Relaxed structures from a DFT study of randomly placed interstitial C atoms in Al3Sc (Pm-3m); 5.8 per 100 lattice sites

They can include metastable forms, forms that only their symmetry keeps from distorting, and reference structures, such as a clean host or a free molecule. Many lattices were held, and may come from another functional. Learned potentials proposed many of the starting structures, and made any amorphous part.

A periodic cell (156 Al, 12 C and 52 Sc atoms), relaxed in PBEsol with the lattice free:
220
Lattice="-0.0007 8.2231 -12.3318 0.0004 12.3098 8.2047 16.4492 -0.0001 0.0008" pbc="T T T"
Sc 16.315 8.227 -12.288
Al 2.062 8.246 -10.287
Al 6.132 8.215 -10.28
Al 10.286 8.209 -10.329
Al 4.086 10.284 -10.252
Al 8.173 10.271 -10.316
Al 12.416 10.261 -10.29
Al 14.405 8.201 -10.17
Al 16.417 10.296 -10.229
Sc 8.212 8.212 -8.357
Al 10.296 10.259 -8.369
Al 2.07 6.148 -8.252
Al 6.144 6.136 -8.251
Al 10.291 6.114 -8.271
Sc 12.336 12.344 -8.27
Al 14.394 6.136 -8.189
Sc 0.036 8.237 -8.204
Sc 4.122 8.204 -8.246
Sc 12.3 8.2 -8.237
Al 2.096 10.279 -8.205
Al 6.118 10.254 -8.245
Al 14.395 10.272 -8.18
Sc 8.206 12.206 -8.225
Sc 4.108 12.34 -8.212
Al 2.098 14.386 -8.177
Al 6.175 14.38 -8.185
Al 10.253 14.405 -8.203
Al 14.377 14.386 -8.16
Sc 0.031 12.365 -8.099
Al 10.216 8.185 -6.251
Al 12.292 10.314 -6.258
Al 6.147 4.134 -6.178
Al 0.053 6.143 -6.213
Al 4.142 6.148 -6.184
Al 8.211 6.142 -6.173
Al 12.288 6.095 -6.226
Al 2.128 8.216 -6.215
Al 6.163 8.194 -6.18
C 8.19 8.168 -6.186
Al 14.398 8.216 -6.222
Al 8.204 10.195 -6.182
Al 0.064 10.291 -6.165
Al 4.139 10.282 -6.165
Al 6.133 12.271 -6.169
Al 10.293 12.282 -6.2
Al 14.369 12.315 -6.15
Al 8.215 14.345 -6.178
Al 4.166 14.386 -6.159
Al 12.282 14.377 -6.17
Al 6.142 16.459 -6.177
Al 10.296 16.497 -6.175
Al 2.103 12.34 -6.121
Al 0 14.377 -6.083
Al 2.085 16.447 -6.135
Al 14.378 16.391 -6.126
Sc 12.204 8.207 -4.254
Sc 0.032 4.131 -4.159
Al 14.419 6.186 -4.185
Sc 0.134 8.226 -4.162
C 14.403 8.227 -4.208
Al 14.405 10.265 -4.164
Al 6.192 14.37 -4.159
Al 10.257 14.374 -4.161
Al 10.282 18.481 -4.168
Sc 4.102 4.107 -4.144
Sc 8.201 4.108 -4.101
Sc 12.343 4.137 -4.092
Al 2.108 6.145 -4.146
Al 6.14 6.135 -4.09
Al 10.241 6.1 -4.099
Sc 4.128 8.209 -4.124
Al 6.131 10.245 -4.086
Al 2.116 10.301 -4.119
Al 10.256 10.281 -4.131
Sc 8.206 12.194 -4.125
Sc 0.013 12.314 -4.11
Sc 4.143 12.344 -4.101
Sc 12.307 12.288 -4.115
Al 14.372 14.335 -4.088
Al 2.087 14.394 -4.087
C 8.225 14.355 -4.097
Sc 0.018 16.415 -4.092
Sc 4.121 16.433 -4.103
Sc 12.313 16.4 -4.095
Sc 8.225 16.52 -4.147
Al 14.419 18.378 -4.096
Al 2.058 18.487 -4.105
Al 6.145 18.47 -4.132
Sc 12.489 20.41 -4.122
C 2.033 20.519 -4.122
C 10.302 20.489 -4.136
Sc 8.242 8.21 -4.011
Al 14.349 8.239 -2.156
Al 4.104 2.076 -2.088
Al 8.152 2.073 -2.061
Al 16.442 2.067 -2.124
Al 2.068 4.095 -2.12
Al 6.11 4.115 -2.073
Al 14.455 4.212 -2.131
Al 0.048 6.155 -2.131
Al 4.109 6.153 -2.068
Al 12.336 6.219 -2.085
Al 2.106 8.216 -2.087
C 12.291 8.246 -2.064
Al 0.018 10.311 -2.09
Al 4.118 10.272 -2.06
Al 12.314 10.267 -2.051
Al 2.071 12.327 -2.061
Al 14.4 12.278 -2.052
Al 0.007 14.361 -2.051
Al 8.225 14.371 -2.067
Al 6.148 16.43 -2.056
Al 4.124 18.449 -2.055
Al 8.197 18.456 -2.082
Al 12.41 2.092 -2.027
Al 10.242 4.125 -2.045
Al 8.163 6.144 -2.018
Al 6.153 8.207 -2.015
Al 10.269 8.175 -2.006
Al 8.241 10.266 -1.991
Al 6.151 12.298 -2.035
Al 10.274 12.273 -2.018
Al 12.31 14.324 -2.038
Al 4.134 14.375 -2.048
Al 2.065 16.434 -2.045
Al 10.286 16.439 -2.046
Al 14.396 16.382 -2.05
Al 12.363 18.399 -2.027
Al 16.431 18.456 -2.026
Sc 0.006 4.102 -0.1
Al 2.069 6.151 -0.052
Al 14.461 6.198 -0.056
Sc 16.433 8.228 -0.146
Sc 8.11 0.007 0.004
Al 2.035 2.024 -0.024
Al 10.366 2.034 -0.04
Al 6.111 2.077 -0.017
C 12.419 2.071 0.012
Al 14.418 2.072 -0.014
Sc 4.07 4.087 -0.007
Sc 8.101 4.106 0.017
C 10.275 4.133 -0.025
Sc 12.464 4.256 -0.011
Al 6.092 6.169 0.027
Sc 4.09 8.22 -0.004
Sc 8.212 8.202 0.032
Al 2.072 10.281 -0.044
Al 6.152 10.275 -0.001
Al 14.411 10.312 -0.023
Sc 0.021 12.306 -0.011
Sc 4.101 12.325 -0.008
Sc 8.208 12.341 -0.003
Sc 12.34 12.3 0.023
Al 14.407 14.347 -0.009
Al 2.061 14.362 -0.011
Al 6.146 14.379 -0.034
Al 10.285 14.373 -0.003
Sc 0.014 16.402 -0.018
Sc 4.101 16.41 -0.012
Sc 8.221 16.43 -0.027
Sc 12.342 16.376 -0.006
Al 10.25 6.162 0.069
Sc 12.366 8.202 0.112
Al 10.254 10.271 0.072
Al 10.285 4.083 2.012
Al 0.042 6.164 2.048
Al 4.061 6.154 2.037
C 0.03 8.24 2.036
Al 2.05 8.165 2.046
Al 6.115 8.236 2.038
Al 0.018 10.264 2.038
Al 4.066 10.278 2.044
Al 8.176 10.295 2.023
Al 6.119 12.332 2.014
Al 14.424 12.306 2.039
Al 0.015 14.351 2.029
Al 4.099 14.37 2.03
Al 8.187 14.411 2.004
Al 12.381 14.387 2.05
Al 2.067 16.411 2.018
Al 10.287 16.396 2.042
Al 14.404 16.427 2.015
C 0.043 4.092 2.073
Al 2.059 4.136 2.077
Al 6.088 4.094 2.054
Al 14.468 4.211 2.092
Al 8.176 6.176 2.069
Al 12.371 6.195 2.108
Al 14.455 8.164 2.076
Al 10.287 8.267 2.082
Al 12.399 10.294 2.073
Al 2.068 12.294 2.056
Al 10.28 12.356 2.063
C 8.217 6.158 4.088
Sc 4.097 8.201 4.095
Sc 12.344 8.232 4.091
Sc 8.209 8.333 4.103
Al 6.099 10.285 4.088
Al 14.426 10.262 4.142
Sc 0.025 12.296 4.096
Sc 4.09 12.325 4.099
Sc 8.109 12.339 4.067
Sc 12.454 12.348 4.133
C 10.283 12.369 4.098
Al 2.058 14.375 4.085
Al 6.119 14.396 4.073
Al 14.454 14.411 4.084
Sc 0.025 8.174 4.214
Al 2.074 10.255 4.158
Al 10.29 10.326 4.153
Al 10.278 14.392 4.174
Al 4.116 10.238 6.14
Al 12.386 10.2 6.139
Al 8.162 10.309 6.144
Al 6.12 12.334 6.12
Al 14.472 12.286 6.125
Al 16.44 10.234 6.18
Al 2.044 12.311 6.168
Al 10.266 12.322 6.163
Sc 4.197 12.308 8.204

A periodic cell (156 Al, 12 C and 52 Sc atoms), relaxed in PBEsol with the lattice free:
220
Lattice="-12.2734 -8.2214 -4.1197 -8.1831 4.1041 12.3746 -4.0886 12.3367 -8.256" pbc="T T T"
Sc -16.398 4.123 -12.248
Al -14.318 4.044 -10.306
Al -12.262 6.148 -10.346
Sc -12.282 8.336 -8.365
Sc -12.282 3.985 -8.266
Al -10.236 6.148 -8.286
Al -14.307 6.156 -8.283
C -12.27 6.153 -8.315
Al -14.334 1.997 -8.248
Sc -16.324 4.098 -8.248
Sc -8.221 8.23 -8.248
Al -6.139 10.247 -8.224
Al -12.296 -2.079 -6.184
Al -14.326 -0.032 -6.197
Al -16.346 2.039 -6.208
Al -12.29 2.023 -6.173
Al -8.208 2.086 -6.169
Al -18.376 4.115 -6.191
Al -14.331 4.102 -6.19
Al -10.223 4.111 -6.181
Al -20.418 6.146 -6.201
Al -16.304 6.17 -6.185
Al -12.28 6.225 -6.249
Al -8.233 6.16 -6.168
Al -6.156 8.196 -6.19
Al -14.312 8.294 -6.185
C -12.277 8.278 -6.185
Al -10.237 8.255 -6.164
Al -4.086 10.237 -6.167
Al -10.262 -0.006 -6.148
Al -8.178 10.27 -6.147
Al -6.111 12.329 -6.102
Sc -16.374 -0.028 -4.15
Al -18.364 2.084 -4.158
Al -14.317 2.057 -4.158
Al -6.2 2.117 -4.161
Sc -12.284 4.157 -4.194
Sc -12.305 -4.109 -4.106
Al -14.354 -2.072 -4.138
Al -10.241 -2.044 -4.103
Sc -12.283 -0.016 -4.127
Sc -8.182 0.028 -4.134
Al -10.25 2.067 -4.13
Sc -16.346 4.127 -4.149
Sc -8.201 4.125 -4.107
Sc -4.086 4.08 -4.148
Al -18.394 6.135 -4.135
Al -6.126 6.148 -4.127
Al -14.338 6.179 -4.122
Al -10.23 6.163 -4.103
Sc -16.367 8.24 -4.122
Sc -8.184 8.207 -4.11
Sc -4.085 8.177 -4.142
Al -10.171 10.28 -4.088
Al -6.115 10.26 -4.125
Sc -8.142 12.335 -4.127
Sc -12.297 8.258 -4.013
Al -16.346 2.068 -2.164
Al -14.339 -4.099 -2.05
Al -10.274 -4.064 -2.097
Al -16.408 -2.059 -2.082
Al -12.291 -2.046 -2.063
Al -8.175 -1.995 -2.096
Al -18.39 0.018 -2.103
Al -14.308 0.001 -2.123
Al -10.23 0.011 -2.053
C -4.144 0.015 -2.056
Al -8.185 2.02 -2.103
Al -12.279 2.066 -2.09
Al -2.052 4.033 -2.06
Al -18.408 4.105 -2.105
Al -14.284 4.124 -2.122
Al -10.283 4.085 -2.123
Al -6.126 4.058 -2.114
Al -4.104 6.12 -2.098
Al -16.352 6.176 -2.094
Al -12.255 6.152 -2.063
Al -8.181 6.18 -2.089
Al -6.105 8.239 -2.105
Al -10.219 8.256 -2.062
Al -8.137 10.307 -2.09
Al -10.15 12.279 -2.057
Al -12.266 -6.146 -2.023
Al -6.164 0.007 -2.033
Al -4.089 2.05 -2.044
Al -20.486 6.096 -2.018
Al -18.415 8.174 -2.017
Al -14.346 8.231 -2.013
Al -12.261 10.244 -2.026
Al -16.419 10.257 -2.009
Sc -16.348 0.046 -0.139
Al -18.413 2.057 -0.066
Al -14.294 2.077 -0.079
Sc -8.212 3.991 -0.097
Sc -16.347 4.098 -0.119
C -8.184 6.172 -0.058
Al -6.148 6.16 -0.052
Al -14.271 -6.158 0.03
Sc -16.332 -4.075 0.029
Sc -12.23 -4.097 0.005
Al -14.305 -2.06 -0.026
Al -10.272 -1.998 -0.008
Al -6.112 -2.004 0.028
Sc -12.316 0.002 0.007
Sc -8.186 0.02 0.045
Al -10.288 2.013 -0.005
Al -6.118 2.014 0.034
Sc -20.427 4.079 0.01
Sc -12.243 4.12 0.008
Sc -4.136 4.094 -0.002
Al -22.479 6.12 0.021
Al -18.422 6.155 -0.027
Al -14.273 6.177 -0.025
Al -10.22 6.183 -0.019
Sc -20.467 8.204 0.017
Sc -16.37 8.191 0.013
Sc -12.258 8.237 -0.002
Sc -8.148 8.339 -0.034
Al -14.349 10.228 0.007
Al -18.387 10.274 0.02
Al -10.209 10.268 0.012
Sc -12.287 12.186 -0.002
Sc -8.165 12.31 -0.006
Al -10.195 14.299 0.005
Sc -4.013 0.001 0.114
Al -2.053 2.087 0.053
Al -12.353 -2.058 2.039
C -16.378 0.024 2.038
Al -18.396 0.073 2.024
Al -14.363 0.073 2.016
Al -16.371 2.085 2.029
Al -12.345 2.07 2.037
C -16.359 4.148 2.047
Al -20.434 6.116 2.042
Al -8.191 6.107 2.007
Al -18.41 8.151 2.04
Al -16.381 10.277 2.049
Al -12.294 14.435 2.039
Al -14.276 -4.131 2.057
Al -16.339 -2.018 2.113
Al -8.155 -2.027 2.081
Al -10.29 0.005 2.093
Al -6.077 -0.002 2.098
Al -20.419 2.032 2.051
Al -8.161 2.027 2.107
Al -4.082 2.064 2.11
Al -18.399 4.049 2.051
Al -22.487 4.071 2.057
Al -14.318 4.105 2.051
Al -10.227 4.051 2.092
C -8.186 4.055 2.091
Al -6.145 4.079 2.09
Al -16.357 6.168 2.058
Al -12.241 6.197 2.068
Al -14.314 8.195 2.069
Al -10.234 8.224 2.062
Al -12.279 10.251 2.089
Al -8.173 10.286 2.062
Al -14.336 12.35 2.085
Al -10.196 12.285 2.09
Sc -20.413 -0.029 4.127
Sc -12.44 -0.015 4.116
C -10.274 0.003 4.138
Sc -20.454 4.097 4.129
Sc -12.278 4.119 4.121
Al -14.318 6.198 4.129
Al -10.237 6.183 4.131
Al -6.116 6.169 4.092
Sc -16.399 8.215 4.121
Sc -12.273 8.237 4.113
Sc -8.157 8.197 4.058
Al -14.353 10.275 4.122
Al -10.22 10.265 4.12
Sc -12.278 12.336 4.1
Sc -16.385 -4.238 4.174
C -16.341 -2.064 4.192
Al -14.345 -2.101 4.172
Al -18.342 -2.007 4.163
Al -10.286 -2.029 4.17
Sc -8.091 -0.018 4.172
Sc -16.335 0.124 4.233
Al -10.265 2.026 4.192
Al -6.047 2.04 4.187
Al -18.455 2.071 4.166
Al -14.325 2.123 4.159
Sc -16.405 4.098 4.21
Al -18.419 6.142 4.159
Sc -8.18 4.054 4.27
Al -6.049 4.127 6.139
Al -12.315 6.219 6.115
Al -8.09 6.224 6.114
Al -16.39 -2.064 6.245
Al -10.252 -0.04 6.186
Al -8.11 1.99 6.219
Al -12.347 2.062 6.169
Al -14.371 4.137 6.155
Al -10.268 4.158 6.164
Al -14.34 8.244 6.173
Al -10.198 8.208 6.152
Al -12.27 10.259 6.172
Al -18.4 -4.126 6.278
Al -20.448 -2.041 6.257
Al -18.426 0.005 6.265
Al -14.32 0.02 6.29
Al -16.386 2.088 6.281
Sc -12.42 4.163 8.148
Sc -8.042 4.192 8.138
C -8.121 2.011 8.242
Al -10.171 2.114 8.22
C -10.239 4.167 8.173
Al -10.217 6.194 8.189
Al -10.217 10.226 8.23
Al -18.423 -2.041 8.331
Sc -16.38 -0.01 8.29
Sc -12.226 0.043 8.259
Al -14.359 2.034 8.252
Al -10.224 4.131 10.244
Al -14.292 0.063 10.269
Al -12.228 2.085 10.339
C -8.135 4.161 10.336

A periodic cell (156 Al, 12 C and 52 Sc atoms), relaxed in PBEsol with the lattice free:
220
Lattice="-4.1149 12.3038 -0.0054 -0.0115 0.0034 -16.4699 -16.4433 -4.0958 -0.0107" pbc="T T T"
Al -2.018 2.032 -16.453
Sc -16.425 4.083 -16.454
Al -2.104 6.217 -16.453
Sc -4.125 12.173 -16.453
Al -14.407 -2.051 -16.449
C -16.434 -2.05 -16.424
Sc -16.463 0.127 -16.381
Al -12.313 2.098 -14.457
Al -8.253 2.082 -14.486
C -8.168 4.117 -14.511
Al -6.145 4.064 -14.547
Al -8.227 6.145 -14.476
Al -12.329 6.157 -14.468
Al -4.161 6.181 -14.468
Al -16.446 -2.065 -14.392
Al -12.375 -2.005 -14.397
Al -2.047 -0.07 -14.367
Al -6.153 -0.029 -14.442
Al -14.389 0.116 -14.365
Al -10.327 0.077 -14.435
Al -4.066 2.01 -14.423
Al -16.498 2.104 -14.36
Al -18.547 4.122 -14.448
Al -14.406 4.126 -14.373
C -12.368 4.129 -14.441
Al -10.266 4.12 -14.393
Al -2.114 4.13 -14.387
Al -16.48 6.187 -14.435
Al -10.29 8.148 -14.423
Al -18.503 8.186 -14.398
Al -14.438 8.186 -14.442
Al -6.157 8.175 -14.419
Al -12.391 10.229 -14.429
Al -8.217 10.184 -14.384
Al -4.125 10.212 -14.388
Sc -4.193 4.097 -12.451
Al -14.398 -2.007 -12.38
Al -10.297 -2.028 -12.361
Sc -16.49 0.032 -12.363
Sc -8.229 0.02 -12.398
Al -6.107 1.968 -12.427
Al -2.066 2.02 -12.396
Sc -7.987 4.087 -12.353
Al -18.567 6.208 -12.356
Al -6.114 6.22 -12.374
Al -2.127 6.152 -12.367
Sc -16.468 8.227 -12.372
Sc -12.367 8.167 -12.37
Al -10.304 10.198 -12.364
Sc -4.121 12.298 -12.364
Sc -4.116 -0.04 -12.35
Sc -12.345 0.072 -12.347
Al -14.463 2.079 -12.278
Al -10.25 2.074 -12.35
Sc -16.66 4.15 -12.308
C -14.511 4.121 -12.308
C -10.195 4.112 -12.324
Al -10.256 6.144 -12.336
Al -14.476 6.171 -12.343
Sc -8.223 8.151 -12.323
Sc -4.102 8.2 -12.348
Al -6.162 10.228 -12.327
Sc -12.356 4.116 -12.239
Al -16.474 -2.076 -10.343
Al -12.337 -2.039 -10.308
Al -8.217 -2.028 -10.308
Al -14.405 -0.016 -10.307
Al -10.286 0.041 -10.283
Al -6.185 0.04 -10.327
Al -2.051 0.028 -10.316
Al -16.556 2.062 -10.274
Al -4.154 2.066 -10.312
Al -18.589 4.129 -10.275
Al -10.195 4.088 -10.271
C -4.076 4.109 -10.289
Al -2.071 4.063 -10.301
Al -14.457 4.161 -10.279
Al -8.131 6.106 -10.252
Al -4.131 6.146 -10.288
Al -16.519 6.244 -10.301
Al -10.31 8.145 -10.296
Al -6.142 8.14 -10.29
Al -18.522 8.234 -10.312
Al -14.409 8.232 -10.29
Al -8.242 10.229 -10.28
Al -4.168 10.25 -10.3
Al -12.351 2 -10.245
Al -8.142 2.043 -10.242
C -8.151 4.071 -10.185
Al -6.108 4.097 -10.196
Al -12.351 6.226 -10.23
Al -14.381 -2.088 -8.257
Al -14.423 2.042 -8.285
C -16.456 2.067 -8.252
Sc -12.347 4.094 -8.299
Sc -16.488 4.243 -8.27
Al -14.389 6.219 -8.269
Al -10.285 -2.032 -8.234
Sc -16.458 -0.11 -8.219
Sc -12.365 -0.02 -8.249
Sc -8.207 0.012 -8.208
Sc -0.036 0.003 -8.25
Sc -4.116 0.113 -8.235
Al -10.31 2.025 -8.219
Al -2.051 2.021 -8.209
Al -18.496 2.076 -8.206
Al -6.175 2.061 -8.152
Al -10.321 6.139 -8.224
Al -18.568 6.209 -8.238
Al -6.106 6.151 -8.151
Sc -8.222 8.068 -8.222
Sc -16.461 8.215 -8.244
Sc -12.329 8.244 -8.22
Sc -4.119 8.208 -8.21
C -8.241 10.243 -8.228
Al -10.277 10.254 -8.244
Al -6.196 10.258 -8.226
Sc -4.094 4.074 -8.112
Sc -8.194 4.139 -8.041
Al -16.434 -2.106 -6.182
Al -12.319 -2.053 -6.207
Al -8.236 -2.041 -6.174
Al -14.353 -0.028 -6.215
Al -10.31 0.031 -6.204
Al -16.443 2.079 -6.233
Al -12.36 2.054 -6.199
Al -14.384 4.144 -6.219
Al -10.323 4.096 -6.164
Al -18.535 4.16 -6.171
Al -12.346 6.123 -6.236
Al -16.466 6.198 -6.178
Al -10.288 8.138 -6.182
Al -18.51 8.208 -6.185
Al -14.42 8.19 -6.215
Al -8.233 10.255 -6.186
Al -4.14 10.274 -6.154
Al -2.04 0.014 -6.141
Al -6.164 0.059 -6.147
Al -8.237 2.061 -6.149
Al -4.103 2.057 -6.099
Al -6.134 4.11 -6.073
Al -2.068 4.076 -6.15
Al -8.209 6.152 -6.091
Al -4.093 6.175 -6.126
Al -6.147 8.196 -6.147
Sc -16.42 0.028 -4.276
Sc -12.352 -0.006 -4.153
Al -18.512 2.096 -4.186
Al -14.363 2.081 -4.218
Sc -16.452 4.1 -4.174
Sc -12.352 8.087 -4.154
C -12.348 10.249 -4.153
Sc -16.421 -4.078 -4.086
Al -14.35 -2.067 -4.142
Al -10.284 -2.051 -4.14
Sc -4.134 -0.025 -4.105
Sc -8.238 0.105 -4.096
Al -2.055 2.022 -4.116
Al -10.329 2.078 -4.149
Al -6.129 2.085 -4.078
Sc -12.367 4.132 -4.147
Sc -8.214 4.085 -4.118
Sc -4.058 4.124 -4.098
Al -14.429 6.13 -4.146
Al -10.268 6.128 -4.143
Al -18.499 6.163 -4.132
Al -6.156 6.171 -4.099
Sc -16.43 8.202 -4.133
Sc -8.245 8.226 -4.148
Sc -4.111 8.223 -4.114
Al -10.306 10.235 -4.102
Al -6.159 10.263 -4.139
Al -10.288 4.112 -2.166
Al -12.381 -2.055 -2.074
Al -14.398 0.032 -2.104
Al -10.377 0.02 -2.086
Al -2.031 -0.016 -2.096
C -16.434 0.059 -2.1
Al -4.023 2.044 -2.092
Al -16.436 2.088 -2.123
Al -12.379 2.061 -2.123
Al -8.255 2.072 -2.105
Al -18.496 4.094 -2.083
Al -14.398 4.096 -2.105
Al -6.107 4.095 -2.111
Al -2.022 4.137 -2.09
Al -16.449 6.134 -2.076
Al -12.349 6.164 -2.094
Al -8.22 6.191 -2.13
Al -4.081 6.179 -2.072
Al -18.477 8.19 -2.086
Al -14.428 8.185 -2.066
Al -10.27 8.204 -2.079
Al -6.166 8.198 -2.086
Al -12.385 10.226 -2.112
Al -8.199 10.217 -2.093
Al -4.098 10.236 -2.086
Al -16.419 -2.001 -2.023
Al -6.151 -0.003 -2.044
Sc -8.236 4.108 -0.199
Sc -8.336 -0.01 -0.058
Al -6.115 2.004 -0.058
Al -10.313 2.059 -0.074
Sc -12.296 4.133 -0.138
Al -10.279 6.205 -0.065
Al -6.129 6.158 -0.081
Al -10.368 -2.058 -0.019
Sc -12.388 0.027 -0.013
C -6.152 -0.039 -0.006
Sc -3.966 -0.048 -0.013
Al -14.368 2.102 -0.013
Sc -4.055 4.075 -0.038
Al -18.467 6.116 -0.019
Al -14.424 6.174 -0.029
Sc -16.489 8.212 -0.016
Sc -12.367 8.22 -0.03
Sc -8.213 8.201 -0.023
Sc -4.112 8.223 -0.032
Al -10.273 10.233 -0.022
Al -6.149 10.18 -0.007
